Relaxed point defects in SnGe3 (P-4m2)

Each is one defect in a periodic cell, named by the atoms that it adds and removes. Nearby atoms may have rearranged, and its site needn't be the most stable one. Unless it was free, the lattice is the bulk crystal's, which may come from another functional.

Cr in place of one Sn atom (CrGe36Sn11, net moment 2.4 μB), relaxed in PBEsol:
48
Lattice="-4.1664 -8.3328 -5.9189 8.3328 -4.1664 -5.9189 -8.3328 8.3328 23.6758" pbc="T T T"
Ge 2.097 -10.42 -8.879
Ge 2.034 -8.336 -7.491
Sn -0.118 -8.334 -5.951
Sn 4.136 -8.322 -5.909
Ge -0.016 -6.261 -4.339
Ge 4.172 -6.233 -4.321
Ge -2.096 -6.252 -2.956
Ge 2.071 -6.245 -2.966
Ge -2.101 -4.161 -1.579
Ge 2.044 -4.154 -1.593
Sn -0.019 -4.07 0.029
Sn 4.134 -4.148 -0.008
Cr 0 0 0
Ge -4.164 -6.249 1.594
Ge 0.011 -6.216 1.584
Ge 4.149 -2.065 1.587
Ge 0.001 -1.881 1.552
Ge -2.07 -6.246 2.963
Ge -2.068 -2.075 2.961
Ge 2.071 -2.078 2.966
Ge -6.249 -4.163 4.33
Ge -2.067 -4.163 4.34
Ge -2.105 0.003 4.344
Ge 2.091 0.001 4.347
Sn -8.325 -4.165 5.931
Sn -4.163 -4.163 5.915
Sn -0.009 0.002 5.921
Ge -4.168 -2.067 7.491
Ge 0.005 -2.088 7.508
Ge -6.235 -2.092 8.885
Ge -2.091 -2.101 8.872
Ge -2.092 2.084 8.874
Ge -2.078 -0.013 10.241
Ge -6.223 -0.006 10.256
Sn -8.31 -0.01 11.842
Sn -4.142 -0.096 11.864
Ge -4.166 -2.282 13.389
Ge -8.323 -2.096 13.43
Ge -4.157 2.046 13.419
Ge 0 2.065 13.403
Ge -6.24 2.074 14.797
Ge -2.07 2.089 14.8
Ge -10.63 -0.004 16.196
Ge -6.186 4.162 16.174
Ge -1.876 4.164 16.202
Sn -8.304 4.15 17.734
Sn -4.053 4.164 17.736
Ge -6.259 6.259 20.705

Cr in place of one Ge atom (CrGe35Sn12, net moment 2.5 μB), relaxed in PBEsol:
48
Lattice="-4.1664 -8.3328 -5.9189 8.3328 -4.1664 -5.9189 -8.3328 8.3328 23.6758" pbc="T T T"
Ge 2.03 -10.412 -8.882
Ge 2.076 -8.333 -7.494
Sn 0.01 -8.299 -5.877
Ge 4.206 -6.251 -4.344
Ge 0.004 -6.251 -4.22
Cr -2.082 -6.257 -2.957
Ge 2.138 -6.256 -2.964
Ge -2.095 -4.167 -1.706
Ge 2.085 -4.177 -1.575
Sn -4.131 -4.162 -0.034
Sn -0.045 -4.163 -0.043
Ge -4.16 -6.252 1.56
Ge -0.01 -6.254 1.551
Ge 0.022 -2.087 1.565
Ge 4.18 -2.087 1.592
Ge -2.084 -6.252 2.945
Ge -2.052 -2.08 2.95
Ge 2.096 -2.137 2.958
Ge 2.085 -0.011 4.219
Ge -6.242 -4.168 4.337
Ge -2.083 -4.166 4.321
Ge -2.078 0.003 4.331
Sn -4.158 -4.17 5.92
Sn -0.007 -4.166 5.917
Sn -4.157 -0.003 5.923
Sn 0.039 -0.007 5.882
Sn 4.131 -0.012 5.877
Ge -4.16 -2.086 7.513
Ge -0.006 -2.077 7.503
Ge -6.261 -2.083 8.858
Ge -2.081 -2.081 8.896
Ge -2.066 2.075 8.882
Ge -6.25 -0.032 10.258
Ge -2.076 -0.002 10.28
Sn -4.17 -4.117 11.873
Sn -4.172 -0.031 11.861
Ge -8.383 -2.077 13.432
Ge -4.174 2.088 13.415
Ge -0.016 2.085 13.432
Ge -4.166 -2.068 13.532
Ge -6.254 2.082 14.797
Ge -2.098 2.138 14.802
Ge -10.412 0.008 16.206
Ge -6.261 4.168 16.172
Ge -2.085 4.201 16.183
Sn -8.326 4.131 17.799
Sn -4.177 4.175 17.757
Ge -6.279 6.254 20.744
